Relaxed structures: F-43m ZnS(110) on F-43m CuI(110)

4 cells of ZnS(110) on 3 of CuI(110), with [1-10] along [1-1-2]; the film is strained by −3.5% and −3.5% in the plane and +2.9% along its normal. The learned potential PET-MAD placed the film on the substrate, for up to three pairs of terminations. DFT then relaxed up to 6 Å on each side of the interface, with the rest of the substrate held and the rest of the film rigid, and the same atoms of each slab alone.

The interface (27 Cu, 27 I, 40 S and 40 Zn atoms), relaxed in r2SCAN+rVV10:
134
Lattice="4.2321 5.9851 0 -8.4643 5.9851 0 0 0 51.2" pbc="T T F"
I -6.365 7.417 6.838
I -2.132 7.417 6.838
I 2.1 7.417 6.838
Cu -0.018 0.667 8.03
Cu -4.25 6.653 8.03
Cu -0.018 6.653 8.03
Cu -2.094 2.717 9.021
Cu -6.327 8.703 9.021
Cu -2.094 8.703 9.021
I -4.219 4.346 9.153
I 0.013 4.346 9.153
I -4.219 10.332 9.153
Cu -4.226 5.941 11.154
Cu 0.006 5.941 11.154
Cu -4.226 11.926 11.154
I -6.344 7.434 11.276
I -2.112 7.434 11.276
I 2.12 7.434 11.276
Cu -2.116 2.993 13.35
Cu 2.116 2.993 13.35
I -4.232 4.489 13.35
I 0 4.489 13.35
Cu -2.116 8.978 13.35
I -4.232 10.474 13.35
Cu 0 0 15.466
I -2.116 1.496 15.466
Cu -4.232 5.985 15.466
Cu 0 5.985 15.466
I -6.348 7.481 15.466
I -2.116 7.481 15.466
Cu -2.116 2.993 17.582
Cu 2.116 2.993 17.582
I -4.232 4.489 17.582
I 0 4.489 17.582
Cu -2.116 8.978 17.582
I -4.232 10.474 17.582
I -6.349 7.43 19.591
I -2.067 1.464 19.68
Cu 0.054 5.928 19.738
I -2.135 7.39 19.657
Cu -4.208 11.908 19.743
Cu -4.249 5.886 19.891
Cu 1.883 3.082 21.606
Cu -1.896 2.955 21.777
I -4.255 4.108 21.793
Cu -2.449 8.687 21.831
I -4.344 10.41 21.848
I -0.041 4.695 21.983
Cu -4.027 6.589 22.391
I -6.307 7.228 23.386
I -1.673 1.475 23.959
I -2.389 7.562 24.169
Cu -3.964 11.589 24.22
Cu 0.081 7.354 24.53
S -3.685 10.785 26.32
S -1.661 4.75 26.424
S -5.86 7.887 26.597
Zn -1.624 2.529 26.725
S 0.467 7.762 26.722
Zn -3.712 8.529 26.67
Zn -5.982 5.721 26.997
Zn 0.287 5.559 27.075
Zn 3.828 5.441 28.397
S -0.46 1.74 28.542
Zn -2.535 5.398 28.454
S -4.739 4.746 28.608
S 1.66 4.732 28.637
S -2.667 7.708 28.553
Zn -6.731 8.43 28.604
Zn -0.526 8.449 28.648
Zn -1.481 2.446 30.502
S -1.57 4.742 30.49
S 0.565 7.739 30.548
Zn -3.624 8.443 30.527
S -3.702 10.731 30.462
Zn -5.758 5.44 30.559
Zn 0.604 5.456 30.559
S -5.787 7.718 30.57
S -0.499 1.739 32.481
Zn 1.672 2.449 32.482
S -4.731 4.732 32.481
S 1.617 4.732 32.481
Zn -2.56 5.442 32.482
Zn 3.788 5.442 32.482
S -2.615 7.724 32.481
Zn -0.444 8.434 32.482
Zn -1.502 2.449 34.437
S -1.557 4.732 34.436
Zn -5.734 5.442 34.437
Zn 0.614 5.442 34.437
S -5.789 7.724 34.436
S 0.559 7.724 34.436
Zn -3.618 8.434 34.437
S -3.673 10.717 34.436
S -0.499 1.739 36.391
Zn 1.672 2.449 36.391
S -4.731 4.732 36.391
S 1.617 4.732 36.391
Zn -2.56 5.442 36.391
Zn 3.788 5.442 36.391
S -2.615 7.724 36.391
Zn -0.444 8.434 36.391
Zn -1.502 2.449 38.346
S -1.557 4.732 38.345
Zn -5.734 5.442 38.346
Zn 0.614 5.442 38.346
S -5.789 7.724 38.345
S 0.559 7.724 38.345
Zn -3.618 8.434 38.346
S -3.673 10.717 38.345
S -0.516 1.755 40.324
Zn 1.66 2.461 40.265
S -4.748 4.748 40.324
S 1.6 4.748 40.324
Zn -2.572 5.453 40.265
Zn 3.776 5.453 40.265
S -2.632 7.74 40.324
Zn -0.456 8.446 40.265
S -1.55 4.731 42.208
S -5.782 7.724 42.208
S 0.566 7.724 42.208
S -3.666 10.716 42.208
Zn -1.485 2.442 42.348
Zn -5.718 5.434 42.348
Zn 0.631 5.434 42.348
Zn -3.602 8.427 42.348
Zn 1.36 2.67 43.77
Zn -2.872 5.663 43.77
Zn 3.476 5.663 43.77
Zn -0.756 8.655 43.77
S -0.594 1.808 44.37
S -4.826 4.801 44.37
S 1.522 4.801 44.37
S -2.71 7.793 44.37

The strained slab of F-43m ZnS(110) alone (40 S and 40 Zn atoms), relaxed in r2SCAN+rVV10:
80
Lattice="4.2321 5.9851 0 -8.4643 5.9851 0 0 0 32" pbc="T T F"
S -1.654 4.801 7.029
S -5.886 7.794 7.029
S 0.462 7.794 7.029
S -3.77 10.786 7.029
Zn -1.808 2.665 7.63
Zn -6.04 5.658 7.63
Zn 0.308 5.658 7.63
Zn -3.924 8.651 7.63
Zn 1.688 2.437 9.06
Zn -2.545 5.429 9.059
Zn 3.804 5.429 9.059
Zn -0.428 8.422 9.059
S -0.494 1.735 9.202
S -4.726 4.728 9.202
S 1.622 4.728 9.202
S -2.61 7.72 9.202
Zn -1.517 2.455 11.147
S -1.579 4.743 11.089
Zn -5.749 5.448 11.147
Zn 0.599 5.448 11.147
S -5.811 7.736 11.089
S 0.537 7.736 11.089
Zn -3.634 8.441 11.147
S -3.695 10.728 11.089
S -0.499 1.732 13.07
Zn 1.671 2.442 13.071
S -4.731 4.725 13.07
S 1.617 4.725 13.07
Zn -2.561 5.435 13.071
Zn 3.787 5.435 13.071
S -2.615 7.717 13.07
Zn -0.445 8.427 13.071
Zn -1.503 2.442 15.026
S -1.557 4.725 15.025
Zn -5.735 5.435 15.026
Zn 0.613 5.435 15.026
S -5.79 7.717 15.025
S 0.559 7.717 15.025
Zn -3.619 8.427 15.026
S -3.673 10.71 15.025
S -0.499 1.732 16.98
Zn 1.671 2.442 16.98
S -4.731 4.725 16.98
S 1.617 4.725 16.98
Zn -2.561 5.435 16.98
Zn 3.787 5.435 16.98
S -2.615 7.717 16.98
Zn -0.445 8.427 16.98
Zn -1.503 2.442 18.935
S -1.557 4.725 18.934
Zn -5.735 5.435 18.935
Zn 0.613 5.435 18.935
S -5.79 7.717 18.934
S 0.559 7.717 18.934
Zn -3.619 8.427 18.935
S -3.673 10.71 18.934
S -0.517 1.748 20.913
Zn 1.659 2.454 20.854
S -4.749 4.741 20.913
S 1.599 4.741 20.913
Zn -2.573 5.446 20.854
Zn 3.775 5.446 20.854
S -2.633 7.733 20.913
Zn -0.457 8.439 20.854
S -1.551 4.724 22.797
S -5.783 7.717 22.797
S 0.565 7.717 22.797
S -3.667 10.709 22.797
Zn -1.486 2.435 22.937
Zn -5.718 5.427 22.937
Zn 0.63 5.427 22.937
Zn -3.602 8.42 22.937
Zn 1.359 2.663 24.359
Zn -2.873 5.656 24.359
Zn 3.475 5.656 24.359
Zn -0.757 8.648 24.359
S -0.595 1.801 24.959
S -4.827 4.793 24.959
S 1.521 4.793 24.959
S -2.711 7.786 24.959
